Relaxed point defects in CuHg2AlTe4 (I-4)

Each is one defect in a periodic cell, named by the atoms that it adds and removes. Nearby atoms may have rearranged, and its site needn't be the most stable one. Unless it was free, the lattice is the bulk crystal's, which may come from another functional.

One Te vacancy (Al6Cu6Hg12Te23, charge +2), relaxed in r2SCAN+rVV10:
47
Lattice="3.1412 -9.4235 -6.1942 3.1412 9.4235 -6.1942 9.4235 -3.1412 6.1942" pbc="T T T"
Al 6.27 -3.132 -9.342
Hg 9.813 -0.366 -8.955
Al 5.92 3.51 -8.928
Te 4.658 -4.49 -7.735
Te 7.802 -1.756 -7.696
Te 4.655 1.689 -7.677
Hg 6.662 -6.001 -6.601
Cu 9.37 -3.137 -6.22
Cu 9.421 3.136 -6.191
Hg 6.319 0.019 -6.054
Hg 12.483 -0.031 -6.138
Hg 6.259 6.242 -6.061
Te 14.331 -4.623 -4.653
Te 4.481 -1.588 -4.697
Te 10.724 -1.605 -4.684
Te 8.082 1.629 -4.66
Te 4.487 4.634 -4.654
Te 8.047 -4.647 -4.624
Al 9.454 -6.301 -3.139
Hg 12.464 -3.146 -3.122
Hg 6.259 -3.044 -3.092
Al 3.111 0.011 -3.133
Al 9.427 0.018 -3.079
Hg 6.329 3.149 -3.063
Hg 12.556 3.146 -3.087
Al 9.458 6.237 -3.106
Te 10.981 -11.132 -1.544
Te 7.833 -7.609 -1.52
Te 4.765 -4.885 -1.502
Te 11.005 -4.932 -1.514
Te 1.626 -1.428 -1.521
Te 7.861 -1.377 -1.503
Te 4.784 1.286 -1.542
Te 11.026 1.384 -1.505
Te 7.825 4.943 -1.502
Cu 12.254 5.922 -0.401
Cu 12.57 -6.262 -0.016
Hg 9.441 -3.156 0.022
Cu 6.354 0.004 -0.002
Cu 12.559 -0.006 -0.023
Hg 9.449 3.184 -0.005
Te 11.2 -7.844 1.449
Te 5.001 -1.591 1.449
Te 7.671 -4.762 1.497
Te 11.189 -1.534 1.494
Te 7.684 1.562 1.482
Hg 9.435 -0.008 3.06

One Te vacancy (Al6Cu6Hg12Te23, charge -2), loosely relaxed in r2SCAN+rVV10:
47
Lattice="3.1412 -9.4235 -6.1942 3.1412 9.4235 -6.1942 9.4235 -3.1412 6.1942" pbc="T T T"
Al 6.358 -3.088 -9.263
Hg 8.06 1.002 -9.152
Al 6.456 3.036 -9.078
Te 8.075 -1.667 -7.848
Te 4.969 -4.556 -7.618
Te 4.7 1.816 -7.531
Cu 3.272 -3.224 -6.255
Cu 9.437 -3.211 -6.183
Hg 6.362 -0.157 -6.168
Hg 4.674 -7.553 -5.924
Te 7.975 -4.903 -4.904
Te 14.504 -4.516 -4.664
Te 10.821 -1.629 -4.66
Te 8.122 1.601 -4.712
Te 4.577 4.733 -4.664
Te 4.565 -1.67 -4.64
Al 9.426 -6.233 -3.171
Hg 6.566 -3.241 -3.206
Al 3.289 0.032 -3.093
Al 9.469 0.017 -3.097
Hg 12.634 -3.087 -2.99
Hg 6.261 2.994 -3.024
Te 11.003 -11.122 -1.669
Te 7.821 -7.701 -1.687
Te 1.671 -1.447 -1.607
Te 7.875 4.942 -1.599
Te 11.083 -4.969 -1.52
Te 4.816 -4.777 -1.451
Te 7.856 -1.346 -1.514
Te 11.059 1.432 -1.524
Te 4.628 1.462 -1.38
Hg 9.367 -9.389 -0.065
Cu 6.39 -6.288 -0.086
Hg 9.498 -3.135 -0.03
Cu 6.248 0.016 -0.002
Hg 9.513 3.321 0.04
Cu 12.515 0.084 0.084
Hg 3.299 -3.016 0.187
Te 7.734 1.606 1.45
Te 11.445 -8.079 1.462
Te 7.748 -4.775 1.492
Te 11.22 -1.547 1.565
Te 4.866 -1.328 1.701
Hg 9.624 -6.426 2.974
Al 6.295 -3.1 2.957
Hg 9.552 0.224 3.153
Cu 9.385 -3.228 5.853

One Al vacancy (Al5Cu6Hg12Te24, charge -3), relaxed in r2SCAN+rVV10:
47
Lattice="3.1412 -9.4235 -6.1942 3.1412 9.4235 -6.1942 9.4235 -3.1412 6.1942" pbc="T T T"
Al 6.282 -3.149 -9.293
Te 4.817 1.937 -7.838
Te 4.707 -4.496 -7.668
Te 7.838 -1.746 -7.702
Hg 6.073 0.082 -6.263
Cu 3.192 3.063 -6.264
Cu 9.414 -3.12 -6.215
Cu 3.227 -9.378 -6.141
Hg 6.192 -6.444 -6.049
Te 8.039 -4.683 -4.703
Te 10.817 -1.576 -4.702
Te 8.061 1.567 -4.729
Te 4.499 4.705 -4.716
Te 14.336 -4.652 -4.648
Te 4.522 -1.645 -4.644
Te 4.335 -7.762 -4.547
Hg 6.138 -9.376 -3.273
Hg 6.304 3.149 -3.153
Al 9.389 -6.277 -3.119
Al 3.148 -0.035 -3.097
Al 9.443 0.007 -3.126
Hg 6.228 -3.279 -2.888
Hg 12.613 -3.008 -2.903
Te 4.593 -5.099 -1.673
Te 7.783 -7.661 -1.574
Te 11.053 1.379 -1.553
Te 10.988 -11.196 -1.453
Te 11.002 -4.919 -1.534
Te 1.564 -1.371 -1.487
Te 7.849 -1.363 -1.528
Te 4.74 1.386 -1.537
Te 7.843 4.915 -1.516
Cu 6.22 -6.212 -0.087
Hg 3.316 -3.25 -0.123
Cu 12.472 -6.313 0.044
Hg 9.416 -3.164 0.036
Cu 6.283 0.004 -0.011
Hg 9.487 3.127 0.025
Hg 9.478 -9.201 0.101
Te 7.615 -4.759 1.52
Te 4.913 -1.55 1.516
Te 11.211 -1.546 1.518
Te 7.664 1.538 1.528
Te 11.351 -7.936 1.624
Hg 9.591 -6.304 2.938
Al 6.305 -3.12 3.102
Hg 9.447 -0.026 3.183

One Al vacancy (Al5Cu6Hg12Te24, charge -2, atomic moments summing to 0.7 μB), relaxed in r2SCAN+rVV10:
47
Lattice="3.1412 -9.4235 -6.1942 3.1412 9.4235 -6.1942 9.4235 -3.1412 6.1942" pbc="T T T"
Al 6.294 -3.145 -9.303
Te 4.821 1.939 -7.865
Te 4.722 -4.498 -7.683
Te 7.837 -1.735 -7.697
Hg 6.057 0.085 -6.256
Cu 3.201 3.055 -6.271
Cu 3.198 -9.386 -6.159
Cu 9.411 -3.118 -6.215
Hg 6.195 -6.439 -6.049
Te 8.042 -4.683 -4.704
Te 10.81 -1.589 -4.695
Te 8.057 1.566 -4.736
Te 4.506 4.703 -4.729
Te 4.323 -7.773 -4.574
Te 14.33 -4.649 -4.646
Te 4.52 -1.644 -4.64
Hg 6.137 -9.38 -3.247
Hg 6.3 3.149 -3.162
Al 9.395 -6.279 -3.115
Al 3.15 -0.025 -3.089
Al 9.439 0.008 -3.122
Hg 6.247 -3.273 -2.902
Hg 12.609 -3.016 -2.898
Te 4.612 -5.095 -1.683
Te 7.781 -7.662 -1.563
Te 10.984 -11.191 -1.472
Te 11.001 -4.919 -1.521
Te 1.569 -1.374 -1.477
Te 7.847 -1.361 -1.522
Te 4.747 1.394 -1.529
Te 11.057 1.376 -1.544
Te 7.831 4.908 -1.514
Cu 6.229 -6.215 -0.079
Hg 3.327 -3.257 -0.109
Cu 12.501 -6.315 0.023
Hg 9.419 -3.154 0.046
Cu 6.283 0.003 -0.012
Hg 9.481 3.132 0.033
Hg 9.469 -9.239 0.115
Te 7.621 -4.757 1.52
Te 4.907 -1.542 1.516
Te 11.217 -1.541 1.516
Te 7.664 1.535 1.53
Te 11.344 -7.91 1.597
Hg 9.57 -6.304 2.981
Al 6.286 -3.126 3.109
Hg 9.449 -0.019 3.172

One interstitial Te atom (Al6Cu6Hg12Te25, charge -2), loosely relaxed in r2SCAN+rVV10:
49
Lattice="3.1412 -9.4235 -6.1942 3.1412 9.4235 -6.1942 9.4235 -3.1412 6.1942" pbc="T T T"
Al 6.293 -3.034 -9.326
Al 6.254 3.079 -9.3
Te 4.501 -4.463 -8.034
Te 7.901 -1.684 -7.744
Te 4.725 1.725 -7.683
Hg 6.048 -6.031 -6.383
Cu 9.436 -3.008 -6.187
Cu 3.239 3.182 -6.186
Hg 12.542 -0.152 -6.119
Cu 9.443 3.14 -6.082
Hg 6.322 -0.053 -5.987
Te 4.41 -1.967 -5.075
Te 7.99 -4.62 -4.811
Te 14.437 -4.546 -4.753
Te 4.576 -7.81 -4.7
Te 4.558 4.739 -4.613
Te 10.67 -7.576 -4.477
Te 10.625 -1.512 -4.482
Te 2.525 1.348 -4.503
Te 8.083 1.668 -4.534
Hg 5.896 -3.683 -3.349
Hg 6.375 -9.369 -3.124
Al 9.186 -6.098 -3.061
Hg 12.577 -3.082 -3.13
Al 3.984 -0.237 -3.05
Hg 6.314 3.208 -2.909
Al 9.195 -0.043 -2.721
Te 6.568 -1.129 -2.427
Te 11.165 -11.049 -1.601
Te 10.903 -4.821 -1.599
Te 1.869 -1.204 -1.586
Te 11.126 1.478 -1.456
Te 7.823 -7.631 -1.421
Te 4.597 -5.039 -1.367
Te 7.916 5.03 -1.419
Te 4.731 1.594 -1.232
Cu 12.273 -6.478 -0.305
Te 8.779 -0.851 -0.158
Cu 0.147 0.093 -0.132
Hg 3.133 -3.025 0.098
Cu 6.4 0.09 0.065
Hg 9.449 3.145 0.144
Hg 9.913 -3.38 0.549
Te 11.164 -7.87 1.511
Te 7.707 -4.767 1.633
Te 5.027 -1.511 1.555
Hg 9.654 -0.153 2.555
Al 6.388 -3.094 3.167
Hg 9.627 -6.219 3.327

One interstitial Te atom (Al6Cu6Hg12Te25, charge -1, atomic moments summing to 0.6 μB), relaxed in r2SCAN+rVV10:
49
Lattice="3.1412 -9.4235 -6.1942 3.1412 9.4235 -6.1942 9.4235 -3.1412 6.1942" pbc="T T T"
Al 6.298 -3.043 -9.309
Al 6.249 3.087 -9.281
Te 4.565 -4.465 -7.94
Te 7.91 -1.689 -7.737
Te 4.687 1.751 -7.678
Hg 6.088 -6.048 -6.276
Cu 9.443 -3.019 -6.195
Cu 3.191 3.179 -6.162
Hg 12.558 -0.09 -6.123
Hg 6.34 0.02 -6.081
Cu 9.448 3.14 -6.111
Hg 6.287 6.378 -6.079
Te 4.451 -1.838 -4.993
Te 8.058 -4.634 -4.764
Te 4.56 -7.823 -4.676
Te 14.421 -4.57 -4.735
Te 8.087 1.671 -4.565
Te 4.538 4.73 -4.62
Te 10.712 -7.657 -4.537
Te 10.664 -1.517 -4.53
Te 2.331 1.386 -4.517
Hg 5.944 -3.677 -3.324
Hg 6.376 -9.377 -3.127
Hg 12.58 -3.08 -3.138
Al 9.269 -6.152 -3.047
Al 3.808 -0.179 -3.009
Hg 6.324 3.223 -2.963
Al 9.24 -0.034 -2.803
Te 6.604 -1.104 -2.421
Te 11.133 -11.076 -1.569
Te 10.967 -4.849 -1.584
Te 1.814 -1.231 -1.538
Te 11.126 1.465 -1.486
Te 7.83 -7.635 -1.437
Te 4.602 -5.028 -1.37
Te 7.902 5.016 -1.435
Te 4.732 1.604 -1.268
Te 8.791 -0.917 -0.292
Cu 12.365 -6.436 -0.223
Cu 0.119 0.087 -0.094
Cu 6.415 0.09 -0.014
Hg 9.472 3.152 0.084
Hg 9.81 -3.46 0.504
Te 11.192 -7.85 1.523
Te 5.035 -1.5 1.529
Te 7.675 -4.801 1.658
Hg 9.595 -0.121 2.665
Al 6.367 -3.088 3.158
Hg 9.628 -6.236 3.308

One interstitial Te atom (Al6Cu6Hg12Te25, charge -3, atomic moments summing to 0.6 μB), relaxed in r2SCAN+rVV10:
49
Lattice="3.1412 -9.4235 -6.1942 3.1412 9.4235 -6.1942 9.4235 -3.1412 6.1942" pbc="T T T"
Al 6.319 -3.008 -9.333
Al 6.25 3.101 -9.321
Te 4.516 -4.468 -8.114
Te 7.888 -1.658 -7.712
Te 4.75 1.733 -7.698
Hg 6.017 -5.992 -6.386
Cu 9.464 -2.974 -6.17
Cu 3.281 3.198 -6.186
Hg 12.562 -0.226 -6.109
Cu 9.439 3.122 -6.075
Hg 6.278 -0.06 -5.886
Te 4.34 -1.965 -5.123
Te 7.989 -4.59 -4.826
Te 14.437 -4.537 -4.757
Te 4.573 -7.802 -4.707
Te 4.585 4.763 -4.611
Te 2.601 1.333 -4.519
Te 8.074 1.66 -4.499
Te 10.702 -7.605 -4.445
Te 10.61 -1.471 -4.448
Hg 5.855 -3.638 -3.415
Hg 6.368 -9.355 -3.091
Al 9.159 -6.105 -3.104
Hg 12.568 -3.059 -3.135
Al 3.977 -0.261 -3.003
Hg 6.317 3.222 -2.87
Hg 12.709 3.192 -2.863
Al 9.108 -0.113 -2.697
Te 6.401 -1.124 -2.298
Te 10.906 -4.858 -1.652
Te 11.198 -11.047 -1.636
Te 1.847 -1.22 -1.587
Te 11.107 1.44 -1.451
Te 7.841 -7.618 -1.421
Te 4.619 -5.047 -1.39
Te 7.943 5.057 -1.408
Te 4.718 1.645 -1.193
Cu 12.273 -6.527 -0.379
Te 8.84 -0.864 -0.137
Cu 0.144 0.092 -0.139
Hg 3.166 -3.029 0.065
Cu 6.41 0.106 0.099
Hg 9.455 3.128 0.142
Hg 9.974 -3.375 0.481
Te 11.173 -7.845 1.503
Te 7.718 -4.743 1.592
Te 5.019 -1.5 1.572
Hg 9.701 -0.27 2.575
Al 6.41 -3.089 3.147

One interstitial Hg atom (Al6Cu6Hg13Te24, charge +2), loosely relaxed in r2SCAN+rVV10:
49
Lattice="3.1412 -9.4235 -6.1942 3.1412 9.4235 -6.1942 9.4235 -3.1412 6.1942" pbc="T T T"
Al 6.382 -3.019 -9.306
Te 7.971 -1.71 -7.716
Te 4.742 1.77 -7.692
Te 4.752 -4.243 -7.591
Hg 6.14 6.084 -6.337
Cu 9.389 -3.169 -6.186
Hg 6.289 -0.051 -6.193
Cu 3.15 3.064 -6.166
Cu 9.434 3.063 -6.224
Hg 6.293 -6.203 -6.139
Hg 12.49 -0.01 -6.088
Te 4.514 -7.848 -4.743
Te 4.491 -1.59 -4.677
Te 10.734 -1.636 -4.667
Te 8.037 1.568 -4.699
Te 7.955 -4.562 -4.618
Te 14.324 -4.591 -4.627
Te 4.461 4.628 -4.614
Hg 6.284 -9.344 -3.152
Al 3.152 -6.305 -3.12
Al 9.36 -6.179 -3.111
Al 3.118 -0.062 -3.065
Al 9.367 -0.022 -3.104
Hg 6.195 2.932 -3.093
Al 9.21 6.099 -3.058
Hg 6.184 -3.072 -3.004
Hg 12.509 -3.053 -3.004
Te 11.105 1.242 -1.588
Te 7.875 -7.672 -1.549
Te 4.76 -4.983 -1.524
Te 10.931 -4.841 -1.493
Te 1.501 -1.446 -1.541
Te 7.707 -1.255 -1.475
Te 7.667 4.748 -1.47
Te 10.867 -11.417 -1.433
Te 4.615 1.323 -1.431
Hg 9.849 3.356 -0.397
Hg 9.069 -3.243 -0.123
Cu 12.43 -6.176 0.035
Cu 0.095 -0.064 0.022
Cu 6.218 0.046 0.205
Te 11.184 -1.813 1.324
Te 7.675 1.961 1.289
Te 11.22 -7.875 1.462
Te 4.786 -1.693 1.486
Te 7.558 -4.842 1.57
Hg 7.523 -0.347 2.641
Hg 9.462 -6.341 3.01
Hg 10.505 0.151 2.988

One interstitial Hg atom (Al6Cu6Hg13Te24, charge +1, atomic moments summing to 0.7 μB), relaxed in r2SCAN+rVV10:
49
Lattice="3.1412 -9.4235 -6.1942 3.1412 9.4235 -6.1942 9.4235 -3.1412 6.1942" pbc="T T T"
Al 6.285 -3.101 -9.289
Al 6.233 3.188 -9.291
Hg 9.279 0.111 -9.197
Te 7.839 -1.748 -7.665
Te 4.686 1.806 -7.684
Te 4.827 -4.477 -7.58
Cu 3.169 -3.162 -6.179
Cu 9.39 -3.116 -6.179
Cu 9.373 3.154 -6.226
Hg 6.184 6.261 -6.2
Hg 6.39 -6.387 -6.085
Hg 6.26 0.023 -6.141
Hg 12.518 0.041 -6.11
Te 4.436 -7.83 -4.686
Te 8.025 -4.632 -4.65
Te 14.338 -4.649 -4.672
Te 4.454 -1.555 -4.68
Te 10.755 -1.58 -4.673
Te 8.025 1.643 -4.682
Te 4.468 4.671 -4.639
Al 9.36 -6.248 -3.093
Hg 6.158 -3.149 -3.127
Hg 12.599 -3.045 -3.117
Al 3.13 0.013 -3.062
Al 9.415 0.054 -3.131
Hg 6.264 3.149 -3.053
Hg 12.558 3.164 -3.061
Al 9.331 6.294 -3.068
Te 11.142 -4.997 -1.619
Te 7.858 -1.426 -1.626
Te 10.95 -11.142 -1.452
Te 7.81 -7.622 -1.495
Te 4.681 -4.888 -1.5
Te 1.508 -1.329 -1.501
Te 4.789 1.309 -1.478
Te 11.004 1.381 -1.509
Te 7.777 4.922 -1.472
Hg 9.586 -3.333 -0.133
Cu 12.527 -12.527 -0.017
Cu 12.549 0.021 -0.009
Hg 9.47 3.204 -0.028
Cu 6.309 -0.102 0.054
Te 11.168 -7.775 1.522
Te 7.585 -4.786 1.528
Te 11.226 -1.533 1.524
Te 7.64 1.663 1.51
Hg 7.943 -1.584 1.55
Te 4.711 -1.523 1.583
Hg 9.538 0.235 3.22

One interstitial Al atom (Al7Cu6Hg12Te24, charge +3), loosely relaxed in r2SCAN+rVV10:
49
Lattice="3.1412 -9.4235 -6.1942 3.1412 9.4235 -6.1942 9.4235 -3.1412 6.1942" pbc="T T T"
Al 6.423 -3.169 -9.316
Hg 9.457 -0.063 -9.255
Te 4.813 -4.645 -7.762
Te 7.876 -1.76 -7.686
Te 4.814 1.813 -7.646
Cu 9.369 -3.188 -6.228
Cu 3.229 3.183 -6.225
Hg 6.315 -0.052 -6.064
Hg 6.437 -6.707 -5.868
Te 4.452 -1.662 -4.767
Te 10.714 -1.582 -4.785
Te 7.981 -4.695 -4.736
Te 8.069 1.626 -4.698
Te 4.594 4.718 -4.741
Te 4.392 -8.012 -4.599
Te 14.196 -4.781 -4.564
Al 9.311 -6.286 -3.146
Al 12.577 -6.321 -3.059
Al 3.144 -6.217 -3.137
Hg 6.216 -3.145 -3.12
Hg 12.531 -2.715 -3.066
Al 3.165 -0.083 -3.098
Al 9.431 0.017 -3.146
Hg 6.293 3.15 -3.143
Al 9.409 6.241 -3.146
Te 10.927 -4.798 -1.62
Te 7.861 -1.394 -1.589
Te 4.79 1.342 -1.568
Te 11.133 1.307 -1.61
Te 7.788 -7.645 -1.535
Te 4.731 -4.889 -1.531
Te 1.529 -1.376 -1.501
Te 7.776 4.935 -1.546
Te 10.872 -11.256 -1.424
Hg 9.464 3.105 -0.397
Cu 12.571 -6.281 -0.291
Cu 6.255 -6.27 -0.053
Cu 6.325 -0.057 -0.094
Hg 9.375 -9.325 0.047
Hg 3.23 -3.066 -0.014
Hg 9.215 -2.908 0.315
Te 11.263 -7.793 1.389
Te 7.641 -4.817 1.515
Te 11.342 -1.557 1.459
Te 4.983 -1.492 1.51
Te 7.805 1.572 1.626
Hg 9.549 -6.286 3.038
Hg 9.523 -0.455 3.227
Cu 9.385 -3.143 6.137

One interstitial Al atom (Al7Cu6Hg12Te24, charge +2, atomic moments summing to 0.5 μB), relaxed in r2SCAN+rVV10:
49
Lattice="3.1412 -9.4235 -6.1942 3.1412 9.4235 -6.1942 9.4235 -3.1412 6.1942" pbc="T T T"
Al 6.412 -3.156 -9.299
Hg 9.461 -0.061 -9.26
Te 4.828 -4.644 -7.722
Te 7.896 -1.767 -7.671
Te 4.787 1.833 -7.651
Cu 9.405 -3.186 -6.201
Hg 12.533 0.065 -6.156
Cu 3.19 3.191 -6.217
Hg 6.302 -0.029 -6.119
Hg 6.382 -6.613 -5.949
Te 4.475 -1.645 -4.755
Te 8.019 -4.707 -4.718
Te 10.743 -1.59 -4.745
Te 8.063 1.617 -4.702
Te 4.57 4.718 -4.734
Te 4.414 -8.016 -4.619
Te 14.258 -4.749 -4.61
Al 9.329 -6.297 -3.117
Al 12.581 -6.318 -3.065
Al 3.157 -6.244 -3.136
Hg 6.26 -3.135 -3.129
Hg 12.571 -2.832 -3.064
Al 3.163 -0.06 -3.117
Al 9.429 0.015 -3.143
Hg 6.272 3.134 -3.146
Al 9.404 6.248 -3.133
Te 10.92 -4.804 -1.557
Te 7.843 -1.365 -1.57
Te 4.779 1.335 -1.557
Te 11.112 1.33 -1.614
Te 7.773 4.925 -1.559
Te 7.787 -7.655 -1.516
Te 4.744 -4.888 -1.548
Te 1.542 -1.378 -1.524
Te 10.905 -11.26 -1.441
Hg 9.444 3.103 -0.313
Cu 12.584 -6.284 -0.245
Cu 6.316 -0.03 -0.062
Cu 12.533 6.248 -0.055
Cu 6.249 -6.267 -0.043
Hg 3.214 -3.088 -0.022
Hg 9.255 -2.98 0.223
Te 11.268 -7.81 1.405
Te 7.63 -4.806 1.526
Te 4.969 -1.509 1.501
Te 11.3 -1.549 1.465
Te 7.744 1.548 1.575
Hg 9.539 -6.292 3.03
Hg 9.465 -0.332 3.176

Te in place of one Cu atom (Al6Cu5Hg12Te25, charge +3), relaxed in r2SCAN+rVV10:
48
Lattice="3.1412 -9.4235 -6.1942 3.1412 9.4235 -6.1942 9.4235 -3.1412 6.1942" pbc="T T T"
Al 6.21 3.191 -9.251
Al 6.353 -3.186 -9.247
Hg 9.601 -0.175 -9.108
Te 4.68 -4.465 -7.669
Te 7.859 -1.764 -7.669
Te 4.713 1.771 -7.668
Hg 6.428 -6.177 -6.346
Cu 9.396 -3.157 -6.203
Hg 6.294 0.004 -6.12
Hg 12.431 0.132 -5.998
Hg 6.389 6.107 -5.98
Te 8.055 -4.662 -4.659
Te 4.519 -1.61 -4.681
Te 10.733 -1.61 -4.699
Te 8.069 1.611 -4.693
Te 4.481 4.624 -4.659
Te 4.735 -7.736 -4.503
Te 14.048 -4.89 -4.456
Al 3.208 0.062 -3.167
Hg 12.411 3.025 -3.213
Al 9.388 6.23 -3.16
Al 9.429 -6.275 -3.116
Hg 6.298 -3.114 -3.075
Al 9.385 -0.007 -3.112
Hg 6.325 3.118 -3.1
Hg 12.388 -2.959 -2.912
Te 10.833 -10.874 -1.748
Te 1.759 -1.633 -1.707
Te 7.823 -7.613 -1.512
Te 4.748 -4.91 -1.545
Te 10.991 -4.921 -1.496
Te 7.825 -1.367 -1.511
Te 11.021 1.313 -1.518
Te 4.766 1.357 -1.523
Te 7.798 4.95 -1.533
Hg 9.292 3.031 -0.199
Cu 6.248 -6.278 -0.03
Cu 12.563 -6.232 -0.007
Hg 9.39 -3.148 -0.02
Cu 6.299 0.001 -0.029
Cu 12.567 -0.017 -0.011
Te 12.513 6.268 -0.025
Te 11.228 -7.796 1.484
Te 7.63 -4.745 1.466
Te 11.194 -1.574 1.457
Te 4.943 -1.534 1.47
Te 7.625 1.533 1.499
Hg 9.629 0.169 2.924

Te in place of one Cu atom (Al6Cu5Hg12Te25, charge +1), loosely relaxed in r2SCAN+rVV10:
48
Lattice="3.1412 -9.4235 -6.1942 3.1412 9.4235 -6.1942 9.4235 -3.1412 6.1942" pbc="T T T"
Al 6.372 -3.255 -9.253
Hg 9.701 -0.254 -9.156
Te 4.74 -4.573 -7.657
Te 7.906 -1.807 -7.698
Te 4.756 1.779 -7.688
Hg 6.424 -6.337 -6.328
Cu 9.433 -3.184 -6.192
Hg 6.333 -0.015 -6.17
Cu 3.187 3.169 -6.237
Hg 12.387 0.192 -6.088
Te 14.896 -2.706 -5.577
Te 4.6 -1.682 -4.757
Te 8.091 -4.737 -4.698
Te 10.778 -1.613 -4.698
Te 8.09 1.605 -4.714
Te 4.559 4.698 -4.736
Te 4.741 -7.849 -4.498
Te 13.873 -5.062 -4.214
Al 3.249 -0.085 -3.205
Al 3.172 -6.275 -3.099
Al 9.473 -6.322 -3.137
Hg 6.338 -3.204 -3.086
Al 9.437 0.007 -3.131
Hg 6.329 3.164 -3.143
Hg 12.297 -2.967 -2.759
Te 10.759 -10.811 -1.83
Te 7.746 -7.556 -1.571
Te 7.859 -1.377 -1.554
Te 1.549 -1.197 -1.607
Te 4.826 1.319 -1.613
Te 11.11 1.358 -1.606
Te 4.685 -4.846 -1.501
Te 7.844 4.921 -1.526
Te 10.898 -4.961 -1.396
Hg 3.016 -3.027 -0.152
Hg 9.399 3.011 -0.198
Cu 6.318 -0.018 -0.053
Cu 12.578 -6.308 -0.042
Cu 6.225 -6.209 -0.026
Hg 9.32 -3.11 0.104
Te 4.935 -1.621 1.371
Te 11.306 -1.608 1.406
Te 11.245 -7.857 1.475
Te 7.66 -4.812 1.545
Te 7.68 1.49 1.475
Hg 9.688 0.057 2.911
Al 6.256 -3.191 3.012
Hg 9.605 -6.242 3.107

Cu in place of one Te atom (Al6Cu7Hg12Te23, charge +1), relaxed in r2SCAN+rVV10:
48
Lattice="3.1412 -9.4235 -6.1942 3.1412 9.4235 -6.1942 9.4235 -3.1412 6.1942" pbc="T T T"
Cu 6.359 0.594 -10.247
Al 6.378 2.9 -9.264
Al 6.387 -3.084 -9.243
Te 8.034 -1.63 -7.827
Te 4.728 -4.483 -7.705
Te 4.713 1.742 -7.58
Hg 6.696 -6.066 -6.569
Cu 9.409 -3.091 -6.212
Cu 3.152 -3.215 -6.135
Hg 6.333 -0.17 -6.141
Hg 12.521 -0.04 -6.148
Cu 3.131 3.176 -6.146
Hg 6.446 6.327 -5.986
Te 8.088 1.558 -4.7
Te 4.531 4.699 -4.657
Te 8.065 -4.615 -4.635
Te 14.337 -4.647 -4.604
Te 4.503 -1.657 -4.627
Te 10.781 -1.621 -4.632
Hg 5.536 -8.406 -3.161
Al 9.441 -6.279 -3.117
Al 3.142 -0.015 -3.102
Al 9.405 -0.014 -3.061
Hg 6.334 3.115 -3.132
Hg 6.234 -3.171 -2.954
Hg 12.496 -3.092 -2.934
Te 7.817 -7.688 -1.605
Te 11.027 -11.149 -1.541
Te 4.681 -4.974 -1.473
Te 1.647 -1.456 -1.499
Te 4.848 1.246 -1.518
Te 11.075 1.362 -1.533
Te 7.811 4.98 -1.547
Te 11.027 -4.99 -1.449
Te 7.843 -1.4 -1.448
Cu 12.389 6.025 -0.258
Hg 9.325 3.092 -0.214
Cu 6.316 -6.313 -0.041
Hg 9.421 -3.196 0.059
Cu 6.31 -0.095 0.139
Te 11.307 -8.015 1.514
Te 7.647 -4.786 1.538
Te 11.216 -1.565 1.509
Te 7.706 1.565 1.511
Te 4.802 -1.363 1.736
Al 6.281 -3.088 3.039
Hg 9.526 -6.327 3.05
Hg 9.49 0.011 3.086

Cu in place of one Te atom (Al6Cu7Hg12Te23, charge -1), relaxed in r2SCAN+rVV10:
48
Lattice="3.1412 -9.4235 -6.1942 3.1412 9.4235 -6.1942 9.4235 -3.1412 6.1942" pbc="T T T"
Cu 6.752 0.934 -10.644
Al 6.401 -3.009 -9.247
Al 6.472 2.905 -9.152
Hg 8.631 1.076 -8.966
Te 4.935 -4.508 -7.672
Te 8.083 -1.663 -7.747
Te 4.717 1.814 -7.521
Hg 5.116 -7.439 -6.262
Cu 3.237 -3.246 -6.243
Cu 9.369 -3.201 -6.117
Hg 6.353 -0.128 -6.142
Hg 12.584 -0.132 -6.138
Cu 3.129 3.221 -6.091
Te 7.906 -4.919 -4.89
Te 14.596 -4.37 -4.655
Te 4.558 -1.687 -4.66
Te 4.566 4.784 -4.665
Te 10.781 -1.648 -4.607
Te 8.084 1.615 -4.649
Al 9.422 -6.197 -3.202
Hg 6.48 -3.272 -3.166
Al 3.273 0.008 -3.14
Al 9.437 0.022 -3.056
Hg 6.25 3.132 -3.024
Hg 12.619 -3.081 -2.942
Te 11.017 -11.087 -1.738
Te 1.656 -1.492 -1.689
Te 7.855 5.027 -1.559
Te 7.946 -7.658 -1.537
Te 11.075 -4.977 -1.513
Te 4.768 -4.863 -1.475
Te 7.828 -1.371 -1.506
Te 11.093 1.415 -1.515
Te 4.671 1.43 -1.438
Hg 9.532 3.332 -0.11
Cu 6.329 -6.3 -0.04
Hg 9.488 -3.137 -0.021
Cu 6.283 0.023 0.014
Hg 3.297 -3.01 0.125
Te 7.744 1.672 1.409
Te 11.428 -8.087 1.472
Te 7.705 -4.752 1.488
Te 11.216 -1.539 1.547
Te 4.833 -1.306 1.661
Hg 9.565 -6.439 2.91
Al 6.264 -3.068 2.941
Hg 9.544 0.271 3.073
Cu 9.517 -3.09 5.736
